Relaxed structures from a DFT study of one triplet O2 molecule in fluorosilicate glass (SiOF) with 7% F (modelled as Si36F8O68)

They can include metastable forms, forms that only their symmetry keeps from distorting, and reference structures, such as a clean host or a free molecule. Many lattices were held, and may come from another functional. Learned potentials proposed many of the starting structures, and made any amorphous part.

A cell of the film with one added O2 (8 F, 70 O and 36 Si atoms, net moment 2 μB), relaxed in r2SCAN+rVV10:
114
Lattice="12.0532 0.0236 -0.2607 0.0233 12.0602 -0.1696 -0.2632 -0.1715 11.6149" pbc="T T T"
O 5.661 3.804 -0.167
Si 3.789 11.323 -0.181
O 3.16 7.233 0.023
O 10.917 2.666 0.071
O 5.307 11.356 0.364
O 8.981 0.94 0.468
O 11.301 8.337 0.528
O 7.133 7.013 0.662
O 3.573 2.512 0.835
O 2.795 0.055 1.014
Si 4.668 3.687 1.085
Si 9.93 2.025 1.196
O 3.896 5.058 1.329
Si 3.322 6.548 1.476
F 7.276 10.39 1.58
Si 2.899 1.436 1.84
Si 5.985 11.269 1.806
O 8.916 3.087 1.858
Si 10.754 8.387 2.045
O 1.854 6.547 2.131
Si 7.903 7.035 2.084
O 9.181 8.023 2.07
O 10.867 1.383 2.325
O 1.428 1.874 2.3
O 5.534 3.242 2.396
O 8.395 5.547 2.417
O 6.36 0.685 2.496
O 4.35 7.324 2.462
O 11.024 9.883 2.62
O 4.928 10.569 2.8
O 11.574 7.276 2.888
Si 8.932 4.186 3.037
O 3.891 1.334 3.145
Si 5.447 1.835 3.205
O 6.858 7.458 3.238
Si 0.256 1.418 3.31
O 10.45 4.358 3.529
Si 0.974 6.623 3.473
O 0.568 11.961 3.622
Si 5.334 7.363 3.749
O 8.376 9.921 3.837
Si 11.603 10.801 3.826
O 0.853 5.116 4.049
O 7.659 10.883 4.071
Si 4.356 10.118 4.234
O 8.029 3.712 4.292
O 2.751 9.933 4.257
Si 11.797 4.112 4.363
O 0.195 2.536 4.493
O 10.398 11.578 4.549
O 1.702 7.553 4.58
O 5.002 8.69 4.598
O 6.029 2.047 4.696
O 5.107 6.122 4.778
O 0.307 9.793 5.114
Si 7.487 2.518 5.217
Si 1.737 9.055 5.185
O 8.541 1.304 5.256
O 4.765 11.188 5.365
Si 9.607 0.279 5.89
O 11.556 4.496 5.917
F 11.29 7.091 6.022
F 7.249 9.272 6.005
Si 4.784 5.971 6.359
O 3.642 4.815 6.58
F 7.312 3.035 6.697
O 2.175 8.991 6.737
O 8.96 11.229 6.663
F 10.636 1.112 6.753
Si 11.85 5.822 6.791
O 4.171 7.315 6.988
Si 4.9 11.212 6.974
Si 7.693 10.342 7.084
O 6.117 5.614 7.181
O 1.38 6.053 7.279
O 6.473 11.374 7.34
O 4.003 0.394 7.673
Si 2.495 4.96 7.707
Si 3.434 8.569 7.662
O 4.443 9.831 7.677
O 1.663 3.614 8
O 11.119 5.673 8.199
O 8.473 5.589 8.259
O 8.091 9.394 8.31
Si 6.894 5.412 8.575
F 3.233 5.386 9.05
Si 3.555 0.966 9.114
Si 9.819 5.6 9.14
O 1.993 1.373 9.178
O 11.691 2.538 9.183
O 6.556 3.946 9.168
O 3.02 8.188 9.174
Si 1.213 2.764 9.298
O 4.467 2.268 9.415
O 9.266 1.622 9.649
O 6.525 6.543 9.67
Si 8.422 9.788 9.837
O 9.843 4.234 9.985
O 8.03 11.342 9.959
O 3.696 11.821 9.99
Si 10.378 2.72 10.1
Si 5.815 2.863 10.093
O 9.881 6.873 10.141
F 0.091 8.109 10.082
O 9.99 9.533 10.149
O 6.769 1.6 10.428
Si 8.171 0.817 10.555
F 1.653 3.588 10.582
Si 10.754 8.171 10.572
Si 3.459 8.266 10.728
O 7.574 8.803 10.768
Si 6.517 7.594 10.891
O 5.062 8.271 10.899
O 2.921 9.67 11.322

A cell of the film with one added O2 (8 F, 70 O and 36 Si atoms, net moment 2 μB), relaxed in r2SCAN+rVV10:
114
Lattice="12.0532 0.0236 -0.2607 0.0233 12.0602 -0.1696 -0.2632 -0.1715 11.6149" pbc="T T T"
Si 3.678 11.268 -0.181
O 10.945 2.618 0.084
O 3.223 7.145 0.065
O 5.194 11.351 0.366
O 9.014 0.897 0.467
O 11.187 8.528 0.561
O 7.206 7.105 0.662
O 3.522 2.481 0.834
O 2.684 0.036 0.985
Si 4.658 3.616 1.084
Si 9.958 1.979 1.21
O 3.94 4.996 1.439
Si 3.367 6.494 1.536
F 6.997 10.058 1.562
Si 2.866 1.395 1.839
Si 5.847 11.116 1.8
O 8.944 3.051 1.859
Si 7.95 7.056 2.093
Si 10.742 8.453 2.111
O 1.899 6.534 2.189
O 9.167 8.114 2.197
O 10.89 1.343 2.348
O 5.585 3.079 2.314
O 8.521 5.566 2.284
O 1.43 1.862 2.369
O 6.341 0.482 2.526
O 4.39 7.297 2.505
O 8.887 11.491 2.6
O 11.582 7.269 2.829
O 11.058 9.893 2.787
O 4.753 10.485 2.791
Si 8.922 4.198 2.992
O 3.896 1.247 3.109
Si 5.464 1.701 3.166
O 6.899 7.325 3.282
Si 0.259 1.396 3.371
Si 0.951 6.586 3.484
O 8.313 10.924 3.518
O 10.389 4.315 3.623
O 0.589 11.956 3.728
Si 5.377 7.309 3.789
O 0.798 5.066 4.01
Si 11.645 10.803 3.991
O 7.891 3.81 4.182
O 2.736 9.769 4.327
Si 4.322 10.027 4.266
Si 11.765 4.09 4.406
O 0.165 2.515 4.548
O 6.062 1.968 4.644
O 5.095 8.659 4.628
O 1.611 7.459 4.677
O 5.104 6.078 4.816
O 10.503 11.586 4.807
O 8.664 1.444 5.065
Si 7.494 2.56 5.111
Si 1.712 8.953 5.287
O 0.33 9.771 5.261
O 4.706 11.145 5.359
F 7.497 9.834 5.651
Si 9.676 0.522 5.925
O 11.575 4.51 5.955
F 11.291 7.101 6.095
Si 4.785 5.927 6.395
F 7.343 3.024 6.612
O 3.614 4.8 6.602
F 10.678 1.474 6.688
O 2.175 8.899 6.828
O 8.912 11.712 6.848
Si 11.838 5.822 6.855
O 4.214 7.285 7.03
Si 7.721 10.646 6.989
Si 4.832 11.201 6.967
O 6.112 5.545 7.213
O 6.385 11.487 7.33
O 1.365 6.04 7.38
O 3.856 0.33 7.657
Si 3.468 8.524 7.719
O 4.461 9.8 7.686
Si 2.486 4.934 7.751
O 1.668 3.577 8.024
O 8.101 9.535 8.086
O 11.067 5.661 8.242
O 8.424 5.613 8.379
Si 6.845 5.351 8.633
Si 3.483 0.89 9.124
F 3.256 5.33 9.085
O 1.943 1.355 9.248
O 11.664 2.553 9.187
O 6.545 3.85 9.158
Si 9.795 5.589 9.222
O 3.068 8.138 9.23
Si 1.187 2.759 9.33
O 4.465 2.14 9.422
O 9.252 1.613 9.663
O 6.375 6.438 9.738
Si 8.418 9.774 9.655
O 8.037 11.314 9.934
O 9.814 4.212 10.047
O 9.978 9.478 9.974
O 3.584 11.705 9.961
Si 10.365 2.703 10.125
Si 5.792 2.783 10.096
F 0.109 8.076 10.195
O 9.905 6.835 10.254
O 6.765 1.551 10.487
O 7.559 8.737 10.513
Si 8.177 0.78 10.565
F 1.617 3.602 10.606
Si 10.729 8.188 10.598
Si 3.468 8.22 10.793
Si 6.498 7.585 10.87
O 5.068 8.306 10.973
O 5.33 3.603 11.408
O 2.85 9.594 11.387

A cell of the film with one added O2 (8 F, 70 O and 36 Si atoms, net moment 2 μB), relaxed in r2SCAN+rVV10:
114
Lattice="11.7977 -0.0413 0.3888 -0.0411 11.6705 -0.2597 0.3926 -0.262 12.277" pbc="T T T"
Si 7.223 6.917 0.224
O 0.208 0.33 0.259
Si 2.589 4.051 0.328
O 3.962 4.949 0.35
Si 5.698 9.427 0.369
O 2.971 2.515 0.707
O 9.68 4.196 0.872
O 6.227 7.996 0.87
O 4.214 9.608 0.942
O 6.668 10.578 0.941
Si 2.691 9.136 1.039
Si 6.502 0.502 1.127
O 4.92 0.796 1.247
O 9.575 0.907 1.208
Si 0.382 11.15 1.348
O 1.509 4.584 1.399
O 8.144 6.318 1.388
O 1.825 10.461 1.356
Si 3.966 1.936 1.838
Si 8.662 4.897 1.914
O 11.015 9.994 1.913
F 10.584 7.467 1.959
O 7.327 3.978 2.052
O 2.49 8.035 2.197
O 7.306 1.157 2.376
O 4.883 3.146 2.389
Si 8.901 1.128 2.641
F 0.318 0.48 2.835
Si 10.736 8.738 2.889
Si 6.044 4.031 3.019
Si 1.232 4.598 3.002
O 3.124 1.392 3.113
F 5.555 5.533 3.124
O 9.443 2.417 3.393
O 9.361 5.01 3.372
O 1.171 6.124 3.487
Si 1.586 7.675 3.478
O 0.222 8.558 3.453
F 9.246 -0.083 3.597
O 2.417 3.833 3.798
O 11.652 3.805 3.757
O 9.417 8.903 3.786
Si 10.078 3.729 4.077
Si 2.78 2.361 4.374
O 6.387 3.511 4.51
O 2.402 8.03 4.815
O 7.612 10.335 5.1
O 6.306 0.985 5.229
O 1.543 1.791 5.197
Si 8.809 9.266 5.232
O 4.079 2.463 5.336
Si 5.679 2.452 5.5
O 9.778 3.662 5.654
F 5.137 10.488 5.763
Si 6.505 11.276 5.778
O 0.283 11.362 5.834
F 8.21 7.938 5.85
O 5.216 7.032 6.081
O 9.938 9.799 6.248
Si 2.03 8.277 6.359
Si 0.749 1.207 6.457
O 0.491 8.775 6.453
O 5.394 6.085 6.837
Si 11.375 10.056 6.938
F 5.982 2.885 6.99
O 3.015 9.398 6.957
Si 9.897 2.934 7.092
O 11.265 2.086 7.155
O 2.196 6.895 7.177
O 8.669 1.915 7.361
O 6.926 -0.037 7.556
O 1.689 1.239 7.757
O 9.872 4.074 8.225
Si 3.718 9.911 8.308
Si 7.914 0.919 8.395
Si 1.69 6.042 8.445
O 2.565 4.687 8.545
O 5.227 9.331 8.497
O 11.195 10.419 8.505
O 3.783 -0.152 8.593
O 11.933 5.657 8.641
Si 2.756 1.04 8.927
O 8.979 -0.007 9.165
O 3.596 2.379 9.187
Si 10.491 5.2 9.192
O 9.518 6.492 9.184
O 7.101 7.618 9.28
O 7.067 1.713 9.516
Si 9.947 10.576 9.518
O 9.247 9.129 9.644
O 2.835 9.364 9.568
Si 3.349 3.887 9.701
Si 5.759 8.406 9.718
O 1.915 6.881 9.815
Si 8.63 7.657 9.858
O 4.78 4.578 10.052
F 1.947 0.671 10.237
O 4.505 7.451 10.173
Si 2.96 7.965 10.384
O 10.697 4.545 10.666
O 10.474 11.137 10.932
O 6.113 9.307 11.026
Si 7.333 2.107 11.057
O 8.714 2.931 11.124
O 2.447 3.846 11.073
O 8.595 7.374 11.447
Si 5.52 4.508 11.501
O 11.147 2.051 11.623
O 6.131 3.012 11.63
Si 10.18 3.362 11.637
O 6.72 5.556 11.707
O 2.607 8.198 11.93
O 7.432 0.787 11.982
Si 11.022 0.558 12.261

A cell of the film with one added O2 (8 F, 70 O and 36 Si atoms, net moment 2 μB), relaxed in r2SCAN+rVV10:
114
Lattice="11.7977 -0.0413 0.3888 -0.0411 11.6705 -0.2597 0.3926 -0.262 12.277" pbc="T T T"
Si 7.223 6.918 0.23
O 0.208 0.329 0.262
Si 2.592 4.06 0.328
O 3.969 4.952 0.352
Si 5.696 9.433 0.373
O 2.971 2.52 0.696
O 9.648 4.193 0.883
O 6.219 7.997 0.864
O 4.21 9.614 0.942
Si 2.69 9.136 1.046
O 6.665 10.58 0.956
Si 6.499 0.504 1.132
O 4.916 0.797 1.247
O 9.577 0.908 1.218
Si 0.376 11.145 1.35
O 1.513 4.593 1.398
O 8.13 6.323 1.407
O 1.82 10.458 1.363
Si 3.954 1.934 1.833
Si 8.641 4.9 1.932
O 11.011 9.985 1.907
F 10.591 7.455 1.964
O 7.304 3.986 2.081
O 2.5 8.037 2.207
O 7.303 1.166 2.377
O 4.866 3.139 2.402
Si 8.897 1.129 2.648
F 0.3 0.471 2.839
Si 10.74 8.732 2.889
Si 6.022 4.02 3.049
Si 1.23 4.602 3
O 3.092 1.383 3.092
F 5.526 5.517 3.177
O 9.439 2.416 3.406
O 9.348 5.01 3.386
O 1.175 6.126 3.494
Si 1.591 7.677 3.485
O 0.227 8.561 3.453
F 9.232 -0.086 3.601
O 11.646 3.813 3.745
O 2.409 3.829 3.794
O 9.423 8.895 3.788
Si 10.077 3.731 4.084
Si 2.751 2.347 4.359
O 6.362 3.476 4.533
O 2.404 8.032 4.824
O 7.611 10.312 5.102
O 6.275 0.941 5.216
O 1.498 1.793 5.171
Si 8.816 9.255 5.235
O 4.046 2.42 5.327
Si 5.645 2.403 5.501
O 9.794 3.664 5.664
F 5.141 10.443 5.789
Si 6.5 11.246 5.782
O 0.291 11.351 5.843
F 8.227 7.923 5.856
O 9.94 9.8 6.251
Si 2.025 8.272 6.368
Si 0.74 1.205 6.451
O 0.486 8.765 6.462
O 6.02 5.888 6.906
Si 11.376 10.05 6.946
F 5.929 2.804 7.003
O 3.006 9.392 6.973
Si 9.894 2.935 7.103
O 7.144 5.446 7.102
O 11.249 2.065 7.174
O 2.196 6.887 7.18
O 8.653 1.929 7.363
O 6.931 -0.046 7.551
O 1.713 1.259 7.727
O 9.877 4.074 8.236
Si 3.715 9.91 8.319
Si 7.909 0.918 8.392
O 2.573 4.683 8.545
Si 1.695 6.037 8.451
O 5.225 9.332 8.505
O 11.197 10.416 8.511
O 3.777 -0.153 8.599
O 11.937 5.653 8.659
Si 2.752 1.044 8.919
O 8.983 -0.001 9.158
O 3.596 2.375 9.204
Si 10.491 5.202 9.204
O 9.522 6.5 9.19
O 7.105 7.627 9.298
O 7.057 1.701 9.519
Si 9.948 10.584 9.522
O 2.837 9.365 9.585
Si 3.355 3.887 9.705
Si 5.762 8.415 9.73
O 9.248 9.137 9.659
O 1.927 6.877 9.819
Si 8.636 7.663 9.871
O 4.788 4.576 10.054
F 1.912 0.672 10.21
O 4.513 7.457 10.192
Si 2.964 7.963 10.396
O 10.685 4.553 10.682
O 10.472 11.153 10.933
O 6.115 9.324 11.031
Si 7.331 2.098 11.057
O 8.715 2.917 11.116
O 2.449 3.862 11.074
Si 5.527 4.506 11.504
O 8.604 7.373 11.459
O 11.149 2.063 11.642
O 6.135 3.009 11.635
Si 10.169 3.365 11.647
O 6.729 5.552 11.71
O 2.603 8.191 11.941
O 7.43 0.78 11.984
Si 11.022 0.565 12.269

A cell of the film with one added O2 (8 F, 70 O and 36 Si atoms, net moment 2 μB), relaxed in r2SCAN+rVV10:
114
Lattice="11.7977 -0.0413 0.3888 -0.0411 11.6705 -0.2597 0.3926 -0.262 12.277" pbc="T T T"
Si 7.213 6.909 0.232
O 0.201 0.328 0.27
Si 2.574 4.034 0.334
O 3.945 4.935 0.359
Si 5.692 9.418 0.379
O 2.96 2.498 0.71
O 9.706 4.2 0.875
O 6.223 7.99 0.884
O 6.668 10.57 0.941
Si 2.684 9.133 1.046
O 4.21 9.597 0.96
Si 6.498 0.493 1.124
O 4.912 0.775 1.232
O 9.566 0.906 1.216
O 1.491 4.562 1.403
O 8.139 6.305 1.389
O 1.82 10.458 1.366
Si 0.378 11.149 1.36
Si 3.963 1.916 1.832
Si 8.67 4.888 1.909
O 11.009 9.995 1.926
O 7.344 3.952 2.028
F 10.557 7.473 1.956
O 2.471 8.026 2.196
O 7.293 1.149 2.379
O 4.893 3.119 2.374
Si 8.888 1.122 2.647
F 0.316 0.48 2.846
Si 10.719 8.737 2.895
Si 6.054 4.015 2.986
Si 1.225 4.58 3.008
F 5.557 5.516 3.05
O 3.131 1.375 3.114
O 9.433 2.409 3.402
O 9.358 5.002 3.372
O 1.167 6.107 3.49
Si 1.568 7.662 3.478
O 0.201 8.539 3.458
F 9.23 -0.09 3.602
O 2.417 3.817 3.794
O 11.646 3.79 3.775
O 9.402 8.907 3.793
Si 10.069 3.722 4.084
O 5.539 8.114 4.203
Si 2.795 2.348 4.374
O 6.395 3.53 4.488
O 2.382 8.022 4.815
O 7.605 10.336 5.127
O 6.349 1.012 5.233
O 1.57 1.775 5.211
Si 8.806 9.27 5.245
O 4.101 2.461 5.324
O 5.324 7.544 5.264
Si 5.701 2.473 5.489
O 9.759 3.663 5.659
F 5.119 10.552 5.764
Si 6.51 11.301 5.788
O 0.291 11.358 5.846
F 8.221 7.94 5.871
O 9.943 9.806 6.251
Si 2.027 8.271 6.362
Si 0.754 1.206 6.463
O 0.492 8.774 6.472
O 3.026 9.389 6.946
Si 11.376 10.057 6.95
F 6 2.925 6.973
O 11.271 2.092 7.135
Si 9.898 2.932 7.093
O 2.201 6.891 7.183
O 8.68 1.905 7.372
O 6.916 -0.023 7.571
O 1.671 1.244 7.779
O 9.875 4.068 8.228
Si 3.716 9.908 8.303
Si 7.916 0.921 8.409
Si 1.684 6.04 8.449
O 5.226 9.335 8.502
O 11.189 10.421 8.514
O 3.773 -0.155 8.587
O 2.551 4.681 8.554
O 11.927 5.665 8.638
Si 2.75 1.036 8.936
O 8.968 -0.015 9.183
O 3.593 2.375 9.194
Si 10.49 5.196 9.194
O 9.509 6.482 9.192
O 7.094 7.615 9.284
O 7.075 1.728 9.525
Si 9.941 10.568 9.53
O 2.825 9.36 9.558
Si 3.337 3.88 9.71
Si 5.753 8.404 9.721
O 9.245 9.119 9.651
O 1.906 6.879 9.82
Si 8.622 7.649 9.864
O 4.765 4.575 10.063
O 4.496 7.45 10.169
F 1.953 0.661 10.253
Si 2.952 7.966 10.383
O 10.706 4.536 10.664
O 10.469 11.124 10.945
O 6.101 9.297 11.035
Si 7.333 2.113 11.069
O 8.71 2.944 11.146
O 2.432 3.833 11.079
Si 5.505 4.503 11.511
O 8.584 7.366 11.453
O 11.14 2.04 11.622
O 6.122 3.009 11.638
Si 10.187 3.36 11.641
O 6.701 5.554 11.718
O 2.604 8.206 11.929
O 7.433 0.786 11.985
Si 11.014 0.551 12.269

A cell of the film with one added O2 (8 F, 70 O and 36 Si atoms, net moment 2 μB), relaxed in r2SCAN+rVV10:
114
Lattice="11.7977 -0.0413 0.3888 -0.0411 11.6705 -0.2597 0.3926 -0.262 12.277" pbc="T T T"
Si 7.209 6.917 0.224
O 0.173 0.294 0.251
Si 2.571 4.057 0.326
O 3.946 4.952 0.347
Si 5.703 9.431 0.371
O 2.955 2.52 0.7
O 9.688 4.206 0.905
O 6.222 7.999 0.88
O 4.215 9.617 0.934
Si 2.706 9.098 1.033
O 6.665 10.584 0.952
Si 6.494 0.507 1.136
O 4.91 0.799 1.24
O 9.567 0.941 1.233
O 1.796 10.404 1.293
Si 0.36 11.103 1.33
O 1.493 4.593 1.396
O 8.138 6.32 1.383
Si 3.952 1.938 1.828
Si 8.65 4.905 1.929
O 10.986 9.957 1.923
O 7.316 3.981 2.053
F 10.565 7.425 2.056
O 2.511 8.033 2.224
O 7.289 1.165 2.39
O 4.867 3.148 2.382
Si 8.883 1.139 2.663
F 0.331 0.424 2.827
Si 10.729 8.728 2.939
Si 6.027 4.034 3.014
Si 1.214 4.604 2.999
O 3.106 1.389 3.098
F 5.538 5.535 3.111
O 9.417 2.419 3.437
O 9.329 5.016 3.397
O 1.163 6.129 3.492
Si 1.593 7.677 3.494
O 0.238 8.576 3.477
F 9.23 -0.087 3.599
O 11.63 3.817 3.747
O 2.394 3.829 3.789
O 9.422 8.907 3.847
Si 10.061 3.741 4.096
Si 2.757 2.354 4.361
O 6.362 3.514 4.507
O 2.406 8.023 4.834
O 7.627 10.36 5.148
O 6.288 0.987 5.221
O 1.515 1.783 5.178
O 4.054 2.454 5.324
Si 8.812 9.28 5.29
Si 5.654 2.451 5.493
O 9.792 3.686 5.68
F 5.132 10.484 5.76
Si 6.49 11.29 5.79
F 8.197 7.963 5.913
O 0.314 11.34 5.86
O 9.95 9.801 6.301
Si 2.032 8.249 6.38
Si 0.749 1.2 6.456
O 0.498 8.756 6.497
F 5.948 2.885 6.984
O 3.025 9.355 6.989
Si 11.395 10.049 6.979
Si 9.899 2.934 7.107
O 11.249 2.056 7.156
O 2.205 6.848 7.163
O 8.653 1.933 7.36
O 6.876 0.004 7.568
O 1.707 1.27 7.741
O 9.894 4.058 8.256
Si 3.721 9.887 8.335
Si 7.902 0.932 8.393
Si 1.718 5.991 8.436
O 2.565 4.616 8.517
O 5.244 9.342 8.506
O 11.219 10.433 8.542
O 3.751 -0.179 8.611
O 11.95 5.648 8.669
Si 2.734 1.02 8.937
O 8.969 -0.027 9.117
O 3.597 2.334 9.244
Si 10.506 5.196 9.215
O 9.536 6.491 9.19
O 7.129 7.629 9.249
O 7.087 1.729 9.535
Si 9.94 10.589 9.52
O 2.864 9.319 9.605
Si 3.342 3.856 9.708
Si 5.795 8.41 9.713
O 9.262 9.131 9.651
O 2.006 6.808 9.803
Si 8.644 7.659 9.853
O 4.768 4.56 10.053
F 1.881 0.639 10.217
O 4.57 7.425 10.165
Si 3.021 7.905 10.391
O 10.698 4.557 10.696
O 10.405 11.191 10.935
O 6.14 9.304 11.027
Si 7.339 2.117 11.078
O 2.427 3.851 11.071
O 8.719 2.942 11.161
O 11.768 8.62 11.343
O 8.57 7.378 11.441
Si 5.508 4.506 11.503
O 6.129 3.016 11.644
O 11.424 7.471 11.589
O 11.159 2.069 11.652
Si 10.186 3.375 11.669
O 6.703 5.559 11.708
O 2.675 8.088 11.944
O 7.433 0.791 11.994
Si 10.999 0.574 12.275

A cell of the film with one added O2 (8 F, 70 O and 36 Si atoms, net moment 2 μB), relaxed in r2SCAN+rVV10:
114
Lattice="11.7977 -0.0413 0.3888 -0.0411 11.6705 -0.2597 0.3926 -0.262 12.277" pbc="T T T"
O 0.248 0.306 0.248
Si 2.592 3.91 0.313
Si 7.225 6.862 0.26
O 3.932 4.858 0.36
Si 5.761 9.405 0.368
O 3.022 2.392 0.713
O 9.717 4.169 0.918
O 6.241 7.964 0.886
O 4.274 9.628 0.913
Si 2.751 9.168 1.037
O 6.754 10.529 0.954
Si 6.576 0.453 1.173
O 9.622 0.879 1.227
O 4.994 0.728 1.301
O 1.468 4.395 1.358
O 8.142 6.27 1.43
O 1.896 10.498 1.361
Si 0.439 11.154 1.351
Si 4.017 1.86 1.867
F 10.58 7.469 1.95
O 11.095 9.979 1.939
Si 8.683 4.858 1.954
O 7.361 3.918 2.082
O 2.569 8.088 2.212
O 7.373 1.087 2.435
O 4.913 3.094 2.398
Si 8.972 1.094 2.671
F 0.365 0.506 2.819
Si 10.78 8.719 2.899
Si 6.054 4.012 3.015
Si 1.259 4.524 2.966
F 5.558 5.514 3.036
O 3.185 1.327 3.153
O 1.29 6.078 3.327
O 9.489 2.4 3.405
O 9.373 4.986 3.416
Si 1.647 7.632 3.448
O 0.261 8.482 3.454
F 9.38 -0.1 3.62
O 2.437 3.768 3.777
O 11.672 3.806 3.821
O 9.466 8.905 3.8
Si 10.098 3.707 4.118
Si 2.808 2.314 4.391
O 6.367 3.561 4.534
O 2.423 7.919 4.824
O 7.718 10.454 5.094
O 1.569 1.736 5.207
Si 8.819 9.287 5.225
O 6.336 1.038 5.255
O 4.086 2.462 5.375
Si 5.687 2.492 5.532
O 9.767 3.607 5.687
F 5.214 10.482 5.705
F 8.055 8.018 5.776
O 0.244 11.334 5.831
Si 6.552 11.319 5.775
O 11.316 6.119 5.867
O 10.258 6.571 6.285
O 9.957 9.686 6.293
Si 2.079 8.222 6.363
Si 0.763 1.162 6.463
O 0.563 8.772 6.475
O 3.114 9.325 6.913
F 6 2.935 7.015
Si 11.393 10.011 6.958
Si 9.928 2.9 7.131
O 11.307 2.072 7.175
O 2.228 6.863 7.221
O 8.71 1.877 7.422
O 6.918 -0.03 7.573
O 1.707 1.148 7.761
O 9.921 4.045 8.257
Si 3.777 9.847 8.281
O 3.79 11.455 8.298
Si 7.931 0.879 8.434
Si 1.738 5.998 8.487
O 5.285 9.283 8.502
O 11.212 10.375 8.524
O 2.602 4.635 8.554
O 11.979 5.626 8.706
Si 2.808 0.974 8.904
O 3.652 2.32 9.124
O 8.972 -0.091 9.18
Si 10.534 5.163 9.237
O 9.56 6.451 9.218
O 7.145 7.565 9.299
O 2.87 9.299 9.524
Si 9.968 10.526 9.543
O 7.104 1.674 9.568
Si 3.387 3.806 9.689
Si 5.816 8.374 9.735
O 9.291 9.073 9.705
O 1.988 6.816 9.866
Si 8.665 7.604 9.898
O 4.801 4.516 10.072
F 2.034 0.618 10.24
O 4.562 7.436 10.219
Si 3.009 7.939 10.401
O 10.729 4.519 10.713
O 10.497 11.116 10.942
O 2.475 3.695 11.05
O 6.199 9.287 11.026
Si 7.367 2.078 11.106
O 8.732 2.929 11.171
Si 5.516 4.448 11.534
O 8.61 7.296 11.48
O 11.168 2.027 11.639
O 6.144 2.959 11.67
Si 10.206 3.34 11.68
O 6.702 5.505 11.763
O 2.642 8.229 11.935
O 7.496 0.765 12.035
Si 11.054 0.532 12.269

A cell of the film with one added O2 (8 F, 70 O and 36 Si atoms, net moment 2 μB), relaxed in r2SCAN+rVV10:
114
Lattice="11.7977 -0.0413 0.3888 -0.0411 11.6705 -0.2597 0.3926 -0.262 12.277" pbc="T T T"
Si 7.151 6.891 0.225
O 0.136 0.3 0.265
Si 2.515 4.026 0.333
O 3.89 4.923 0.352
Si 5.629 9.4 0.375
O 2.899 2.488 0.704
O 9.619 4.165 0.867
O 6.159 7.97 0.879
O 6.601 10.554 0.939
Si 2.624 9.113 1.05
O 4.147 9.584 0.952
Si 6.431 0.477 1.123
O 4.848 0.768 1.24
O 9.499 0.869 1.208
O 1.44 4.554 1.409
O 8.079 6.287 1.38
O 1.757 10.437 1.366
Si 0.312 11.124 1.356
Si 3.896 1.909 1.833
Si 8.596 4.866 1.905
O 10.948 9.965 1.923
O 7.262 3.944 2.034
F 10.521 7.436 1.966
O 2.426 8.012 2.209
O 7.232 1.134 2.373
O 4.814 3.12 2.382
Si 8.827 1.097 2.64
F 0.245 0.456 2.841
Si 10.671 8.707 2.897
Si 5.985 3.995 3.009
Si 1.166 4.569 3.013
O 3.056 1.365 3.108
F 5.504 5.498 3.124
F 9.121 11.556 3.339
O 9.382 2.385 3.386
O 9.29 4.977 3.365
O 1.112 6.096 3.498
Si 1.522 7.648 3.489
O 0.156 8.528 3.462
O 2.35 3.804 3.807
O 11.584 3.781 3.77
O 9.351 8.869 3.792
Si 10.007 3.7 4.075
Si 2.72 2.329 4.375
O 6.341 3.461 4.491
O 2.338 8.003 4.827
O 7.532 10.287 5.103
O 6.243 0.945 5.227
O 1.49 1.753 5.203
Si 8.736 9.228 5.237
O 4.024 2.43 5.328
Si 5.625 2.417 5.491
O 9.694 3.633 5.649
F 5.061 10.46 5.773
Si 6.435 11.239 5.782
O 0.202 11.339 5.833
F 8.145 7.898 5.856
O 4.617 5.509 6.101
O 9.859 9.773 6.254
Si 1.954 8.26 6.367
O 0.415 8.754 6.449
Si 0.679 1.181 6.456
O 5.278 6.44 6.544
Si 11.298 10.033 6.939
F 5.934 2.854 6.977
O 2.936 9.385 6.965
O 11.202 2.072 7.143
Si 9.827 2.908 7.087
O 2.119 6.885 7.195
O 8.608 1.88 7.362
O 6.863 -0.073 7.557
O 1.607 1.206 7.765
O 9.8 4.048 8.218
Si 3.64 9.891 8.319
Si 7.847 0.888 8.396
Si 1.609 6.025 8.457
O 5.149 9.314 8.506
O 11.123 10.394 8.506
O 3.706 -0.172 8.609
O 2.484 4.67 8.551
O 11.853 5.643 8.643
Si 2.676 1.019 8.936
O 8.909 -0.032 9.177
O 3.513 2.361 9.188
Si 10.415 5.171 9.19
O 9.434 6.458 9.188
O 7.021 7.591 9.28
O 6.997 1.688 9.512
Si 9.875 10.545 9.521
O 9.172 9.098 9.635
O 2.755 9.34 9.576
Si 3.269 3.868 9.706
Si 5.681 8.38 9.721
O 1.833 6.858 9.83
Si 8.551 7.629 9.856
O 4.701 4.558 10.053
F 1.868 0.654 10.248
O 4.427 7.427 10.174
Si 2.883 7.941 10.393
O 10.629 4.509 10.659
O 10.405 11.094 10.938
O 6.038 9.275 11.032
Si 7.26 2.083 11.052
O 8.64 2.908 11.123
O 2.368 3.826 11.079
O 8.518 7.354 11.446
Si 5.445 4.485 11.5
O 11.069 2.011 11.618
O 6.056 2.988 11.622
Si 10.11 3.329 11.632
O 6.643 5.534 11.708
O 2.539 8.175 11.941
O 7.36 0.763 11.978
Si 10.948 0.521 12.263
